Relaxed structures: Y4N2STe2

In Y4N2STe2, a fraction x of the Te atoms was replaced by Se. Every composition used one cell of 9 atoms with 2 of these sites, and the atoms and the lattice relaxed.

Y4N2STe2 (C2/m), relaxed in r2SCAN (VASP):
{"group": "C2/m", "cell": {"a": 13.883, "b": 4.022, "c": 10.439, "beta": 131.42}, "sites": [["N", "4i", 0.2071, 0.5, 0.3588], ["S", "2a", 0, 0, 0], ["Te", "4i", 0.1047, 0.5, 0.7599], ["Y", "4i", 0.1217, 0, 0.362], ["Y", "4i", 0.1912, 0.5, 0.1403]]}

Y4N2STe2 (C2/m), relaxed in WC (GPAW):
{"group": "C2/m", "cell": {"a": 13.673, "b": 3.97, "c": 10.195, "beta": 130.77}, "sites": [["N", "4i", 0.2042, 0.5, 0.3577], ["S", "2a", 0, 0, 0], ["Te", "4i", 0.1053, 0.5, 0.7561], ["Y", "4i", 0.1207, 0, 0.364], ["Y", "4i", 0.1885, 0.5, 0.1361]]}

Y4N2STeSe (Cm), relaxed in PBEsol (VASP):
{"group": "Cm", "cell": {"a": 13.38, "b": 3.923, "c": 10.14, "beta": 130.83}, "sites": [["N", "2a", 0.2037, 0.5, 0.3568], ["N", "2a", 0.2899, 0, 0.6417], ["S", "2a", 0.0058, 0, 0.0041], ["Se", "2a", 0.3903, 0, 0.2291], ["Te", "2a", 0.1026, 0.5, 0.7526], ["Y", "2a", 0.1126, 0, 0.3594], ["Y", "2a", 0.2028, 0.5, 0.1459], ["Y", "2a", 0.3149, 0, 0.8717], ["Y", "2a", 0.3774, 0.5, 0.6387]]}

Y4N2STeSe (Cm), relaxed in WC (GPAW):
{"group": "Cm", "cell": {"a": 13.367, "b": 3.921, "c": 10.117, "beta": 130.74}, "sites": [["N", "2a", 0.2035, 0.5, 0.3568], ["N", "2a", 0.2903, 0, 0.6419], ["S", "2a", 0.0058, 0, 0.0041], ["Se", "2a", 0.3902, 0, 0.2296], ["Te", "2a", 0.1026, 0.5, 0.7518], ["Y", "2a", 0.1127, 0, 0.3601], ["Y", "2a", 0.2025, 0.5, 0.1458], ["Y", "2a", 0.315, 0, 0.8717], ["Y", "2a", 0.3775, 0.5, 0.6382]]}

Y4N2SSe2 (C2/m), relaxed in PBEsol (VASP) (doubtful: two programs disagree under PBEsol):
{"group": "C2/m", "cell": {"a": 13.104, "b": 3.862, "c": 9.986, "beta": 129.84}, "sites": [["N", "4i", 0.1476, 0.5, 0.3593], ["S", "2a", 0, 0, 0], ["Se", "4i", 0.1658, 0, 0.7736], ["Y", "4i", 0.0596, 0.5, 0.8585], ["Y", "4i", 0.2412, 0, 0.3555]]}
